Relaxed structures from a DFT study of the gas-phase reaction CoCp(CO) + Si(OH)(NH2)3 → CoH(OSi(NH2)3)Cp(CO); second reactant: a molecular model of a silanol on nitride, surface modeled: silicon nitride

They can include metastable forms and fragments. Learned potentials proposed many of the starting structures.

A free molecule (6 C, 1 Co, 12 H, 3 N, 2 O and 1 Si atoms, singlet), relaxed in ωB97X-D3(BJ):
25
pbc="F F F"
Co -0.963 -0.167 -0.553
C -2.67 -1.318 -0.738
H -3.056 -1.714 -1.677
C -3.05 -0.071 -0.123
H -3.745 0.659 -0.536
C -2.314 0.06 1.067
H -2.29 0.936 1.714
C -1.481 -1.1 1.217
H -0.761 -1.268 2.015
C -1.744 -1.971 0.125
H -1.271 -2.935 -0.057
C -0.767 0.562 -2.156
O -0.566 1.033 -3.169
H 0.142 -0.965 -1.014
N 2.493 0.607 -1.266
H 3.463 0.333 -1.322
H 2.291 1.316 -1.956
Si 1.782 0.779 0.31
N 2.283 -0.676 1.087
H 2.242 -0.748 2.09
H 2.2 -1.57 0.631
N 2.358 2.027 1.357
H 1.863 2.906 1.354
H 3.349 2.165 1.484
O 0.214 1.12 0.119

The reactants' complex (6 C, 1 Co, 12 H, 3 N, 2 O and 1 Si atoms, triplet), relaxed in ωB97X-D3(BJ):
25
pbc="F F F"
Co 0.159 -0.389 1.082
C -0.309 -2.244 2.22
H 0.247 -2.555 3.105
C -1.49 -1.456 2.211
H -1.977 -1.023 3.085
C -1.911 -1.3 0.858
H -2.816 -0.789 0.526
C -1.011 -2.042 0.035
H -1.076 -2.141 -1.05
C -0.018 -2.613 0.869
H 0.809 -3.246 0.544
C 0.107 1.124 2.083
O -0.068 2.007 2.795
N 0.977 1.609 -3.178
H 1.824 2.057 -3.481
H 0.405 1.265 -3.931
Si 0.551 1.386 -1.549
N 1.044 2.78 -0.699
H 1.023 2.82 0.308
H 0.849 3.683 -1.103
N 1.364 0.082 -0.67
H 1.393 -0.793 -1.181
H 2.314 0.328 -0.41
O -1.026 0.947 -1.63
H -1.365 0.503 -0.839
